Relaxed crystal structures

URh3B2 (P6/mmm), relaxed in r2SCAN:
{"group": "P6/mmm", "cell": {"a": 5.372, "c": 3.165}, "sites": [["U", "1a", 0, 0, 0], ["B", "2c", "1/3", "2/3", 0], ["Rh", "3g", 0.5, 0, 0.5]]}
